Relaxed crystal structures

Pb18PtZr5Ti12O54 (Pm), relaxed in r2SCAN:
{"group": "Pm", "cell": {"a": 11.94, "b": 11.805, "c": 9.408, "beta": 114.49}, "sites": [["Pt", "1b", 0.105, 0.5, 0.3094], ["Zr", "1b", 0.4274, 0.5, 0.2826], ["Zr", "1b", 0.7622, 0.5, 0.2787], ["Zr", "1b", 0.2595, 0.5, 0.7834], ["Zr", "1b", 0.5943, 0.5, 0.7814], ["Zr", "1b", 0.9234, 0.5, 0.7728], ["Ti", "2c", 0.0916, 0.1629, 0.2776], ["Ti", "2c", 0.4231, 0.1615, 0.2738], ["Ti", "2c", 0.7563, 0.162, 0.2745], ["Ti", "2c", 0.2518, 0.1643, 0.7753], ["Ti", "2c", 0.591, 0.1627, 0.7771], ["Ti", "2c", 0.925, 0.1633, 0.7776], ["Pb", "1a", 0.1653, 0, 0], ["Pb", "1a", 0.4947, 0, -0.0021], ["Pb", "1a", 0.8317, 0, 0.001], ["Pb", "1a", 0.3323, 0, 0.5051], ["Pb", "1a", 0.6649, 0, 0.5036], ["Pb", "1a", -0.0018, 0, 0.5038], ["Pb", "2c", 0.1569, 0.3404, 0.0239], ["Pb", "2c", 0.4951, 0.3235, 0.0001], ["Pb", "2c", 0.8327, 0.3269, 0.0075], ["Pb", "2c", 0.3334, 0.3215, 0.5047], ["Pb", "2c", 0.6628, 0.3224, 0.4999], ["Pb", "2c", -0.0025, 0.323, 0.4991], ["O", "1b", 0.2728, 0.5, 0.3208], ["O", "1b", 0.6077, 0.5, 0.32], ["O", "1b", 0.9405, 0.5, 0.3101], ["O", "1b", 0.4403, 0.5, 0.8218], ["O", "1b", 0.7798, 0.5, 0.8328], ["O", "1b", 0.1078, 0.5, 0.8302], ["O", "2c", 0.2745, 0.163, 0.3212], ["O", "2c", 0.6073, 0.1615, 0.3187], ["O", "2c", 0.9418, 0.1637, 0.3196], ["O", "2c", 0.4423, 0.1625, 0.8178], ["O", "2c", 0.7763, 0.164, 0.8215], ["O", "2c", 0.1053, 0.1601, 0.8138], ["O", "1a", 0.1084, 0, 0.3203], ["O", "1a", 0.4422, 0, 0.3249], ["O", "1a", 0.7779, 0, 0.3248], ["O", "1a", 0.277, 0, 0.8215], ["O", "1a", 0.612, 0, 0.822], ["O", "1a", 0.9422, 0, 0.8246], ["O", "1b", 0.0412, 0.5, 0.0752], ["O", "1b", 0.3488, 0.5, 0.0501], ["O", "1b", 0.683, 0.5, 0.0499], ["O", "1b", 0.1787, 0.5, 0.5486], ["O", "1b", 0.5197, 0.5, 0.5507], ["O", "1b", 0.852, 0.5, 0.5478], ["O", "2c", 0.027, 0.1646, 0.0738], ["O", "2c", 0.3591, 0.161, 0.0701], ["O", "2c", 0.6921, 0.163, 0.0706], ["O", "2c", 0.1897, 0.1645, 0.5687], ["O", "2c", 0.5259, 0.1641, 0.5715], ["O", "2c", 0.8582, 0.1648, 0.5728], ["O", "2c", 0.1103, 0.3286, 0.3202], ["O", "2c", 0.4425, 0.3223, 0.3205], ["O", "2c", 0.7747, 0.3224, 0.3202], ["O", "2c", 0.2766, 0.3234, 0.8162], ["O", "2c", 0.6106, 0.3236, 0.822], ["O", "2c", 0.9444, 0.3253, 0.8265]]}

Pb18PdZr5Ti12O54 (Pm), relaxed in r2SCAN:
{"group": "Pm", "cell": {"a": 11.924, "b": 11.803, "c": 9.41, "beta": 114.43}, "sites": [["Pd", "1b", 0.105, 0.5, 0.3091], ["Zr", "1b", 0.4274, 0.5, 0.2826], ["Zr", "1b", 0.7621, 0.5, 0.2781], ["Zr", "1b", 0.2596, 0.5, 0.7846], ["Zr", "1b", 0.5941, 0.5, 0.781], ["Zr", "1b", 0.9227, 0.5, 0.7708], ["Ti", "2c", 0.0916, 0.1624, 0.2776], ["Ti", "2c", 0.4227, 0.1617, 0.274], ["Ti", "2c", 0.7566, 0.1622, 0.2745], ["Ti", "2c", 0.2517, 0.1643, 0.775], ["Ti", "2c", 0.5911, 0.1628, 0.7767], ["Ti", "2c", 0.925, 0.1634, 0.7772], ["Pb", "1a", 0.1653, 0, -0.0002], ["Pb", "1a", 0.4948, 0, -0.0019], ["Pb", "1a", 0.8314, 0, 0.0008], ["Pb", "1a", 0.3328, 0, 0.5055], ["Pb", "1a", 0.665, 0, 0.5038], ["Pb", "1a", -0.0022, 0, 0.5043], ["Pb", "2c", 0.1567, 0.3402, 0.0247], ["Pb", "2c", 0.4952, 0.3228, 0.0001], ["Pb", "2c", 0.8327, 0.327, 0.0075], ["Pb", "2c", 0.3315, 0.3236, 0.5043], ["Pb", "2c", 0.6625, 0.3217, 0.4996], ["Pb", "2c", -0.001, 0.3247, 0.4978], ["O", "1b", 0.2725, 0.5, 0.3225], ["O", "1b", 0.6074, 0.5, 0.3189], ["O", "1b", 0.9421, 0.5, 0.3115], ["O", "1b", 0.4406, 0.5, 0.823], ["O", "1b", 0.7798, 0.5, 0.8321], ["O", "1b", 0.1076, 0.5, 0.8315], ["O", "2c", 0.2742, 0.1632, 0.3212], ["O", "2c", 0.6073, 0.1619, 0.3186], ["O", "2c", 0.9421, 0.1639, 0.3196], ["O", "2c", 0.4423, 0.1624, 0.818], ["O", "2c", 0.7763, 0.1641, 0.8216], ["O", "2c", 0.1052, 0.16, 0.8138], ["O", "1a", 0.1084, 0, 0.3202], ["O", "1a", 0.442, 0, 0.3249], ["O", "1a", 0.7781, 0, 0.3246], ["O", "1a", 0.2768, 0, 0.8214], ["O", "1a", 0.6119, 0, 0.8221], ["O", "1a", 0.942, 0, 0.8245], ["O", "1b", 0.0417, 0.5, 0.0776], ["O", "1b", 0.348, 0.5, 0.0506], ["O", "1b", 0.684, 0.5, 0.0496], ["O", "1b", 0.1796, 0.5, 0.5495], ["O", "1b", 0.5192, 0.5, 0.5503], ["O", "1b", 0.8521, 0.5, 0.5464], ["O", "2c", 0.0271, 0.165, 0.074], ["O", "2c", 0.3589, 0.161, 0.0704], ["O", "2c", 0.6921, 0.163, 0.0707], ["O", "2c", 0.1897, 0.1645, 0.5686], ["O", "2c", 0.5266, 0.1637, 0.5714], ["O", "2c", 0.8577, 0.1645, 0.5727], ["O", "2c", 0.1109, 0.329, 0.3216], ["O", "2c", 0.4422, 0.3225, 0.3204], ["O", "2c", 0.775, 0.3226, 0.3196], ["O", "2c", 0.2765, 0.3234, 0.8163], ["O", "2c", 0.6104, 0.3237, 0.8218], ["O", "2c", 0.9443, 0.3256, 0.8266]]}

Pb17PtZr6Ti12O54 (Pm), relaxed in r2SCAN:
{"group": "Pm", "cell": {"a": 11.92, "b": 11.814, "c": 9.591, "beta": 114.5}, "sites": [["Pt", "1a", 0.2789, 0, 0.3364], ["Zr", "1b", 0.094, 0.5, 0.2782], ["Zr", "1b", 0.4258, 0.5, 0.279], ["Zr", "1b", 0.759, 0.5, 0.2763], ["Zr", "1b", 0.2603, 0.5, 0.7806], ["Zr", "1b", 0.5938, 0.5, 0.7801], ["Zr", "1b", 0.9282, 0.5, 0.7834], ["Ti", "2c", 0.0871, 0.1666, 0.2779], ["Ti", "2c", 0.4331, 0.1663, 0.2793], ["Ti", "2c", 0.7588, 0.1617, 0.2767], ["Ti", "2c", 0.2573, 0.162, 0.7657], ["Ti", "2c", 0.5884, 0.1618, 0.7672], ["Ti", "2c", 0.9244, 0.1627, 0.7735], ["Pb", "1a", 0.1655, 0, -0.0099], ["Pb", "1a", 0.4981, 0, -0.008], ["Pb", "1a", 0.8309, 0, -0.0029], ["Pb", "1a", 0.6702, 0, 0.5078], ["Pb", "1a", 0.0018, 0, 0.5056], ["Pb", "2c", 0.1689, 0.3222, -0.0008], ["Pb", "2c", 0.5, 0.3233, -0.002], ["Pb", "2c", 0.8317, 0.323, -0.0013], ["Pb", "2c", 0.3365, 0.3219, 0.5074], ["Pb", "2c", 0.67, 0.3296, 0.5037], ["Pb", "2c", 0.0005, 0.3295, 0.5032], ["O", "1b", 0.2777, 0.5, 0.3321], ["O", "1b", 0.6104, 0.5, 0.3293], ["O", "1b", 0.9429, 0.5, 0.3287], ["O", "1b", 0.4429, 0.5, 0.8276], ["O", "1b", 0.7769, 0.5, 0.8302], ["O", "1b", 0.1105, 0.5, 0.8303], ["O", "2c", 0.2745, 0.1708, 0.3225], ["O", "2c", 0.6081, 0.1617, 0.3219], ["O", "2c", 0.94, 0.1618, 0.3208], ["O", "2c", 0.4387, 0.1643, 0.8149], ["O", "2c", 0.7731, 0.1623, 0.8193], ["O", "2c", 0.1059, 0.1641, 0.8166], ["O", "1a", 0.1064, 0, 0.3281], ["O", "1a", 0.4464, 0, 0.3296], ["O", "1a", 0.7769, 0, 0.3299], ["O", "1a", 0.2728, 0, 0.8167], ["O", "1a", 0.6076, 0, 0.8195], ["O", "1a", 0.9399, 0, 0.822], ["O", "1b", 0.019, 0.5, 0.0545], ["O", "1b", 0.3516, 0.5, 0.0548], ["O", "1b", 0.6841, 0.5, 0.0531], ["O", "1b", 0.1822, 0.5, 0.5562], ["O", "1b", 0.5218, 0.5, 0.5558], ["O", "1b", 0.8527, 0.5, 0.5574], ["O", "2c", 0.0248, 0.1638, 0.0783], ["O", "2c", 0.3625, 0.163, 0.0796], ["O", "2c", 0.6915, 0.1609, 0.077], ["O", "2c", 0.1855, 0.1699, 0.5682], ["O", "2c", 0.5284, 0.1694, 0.5695], ["O", "2c", 0.8574, 0.1628, 0.5738], ["O", "2c", 0.1057, 0.3245, 0.323], ["O", "2c", 0.4435, 0.3245, 0.3234], ["O", "2c", 0.7742, 0.3231, 0.3221], ["O", "2c", 0.2749, 0.3225, 0.8226], ["O", "2c", 0.6077, 0.3225, 0.8223], ["O", "2c", 0.9405, 0.3227, 0.823]]}
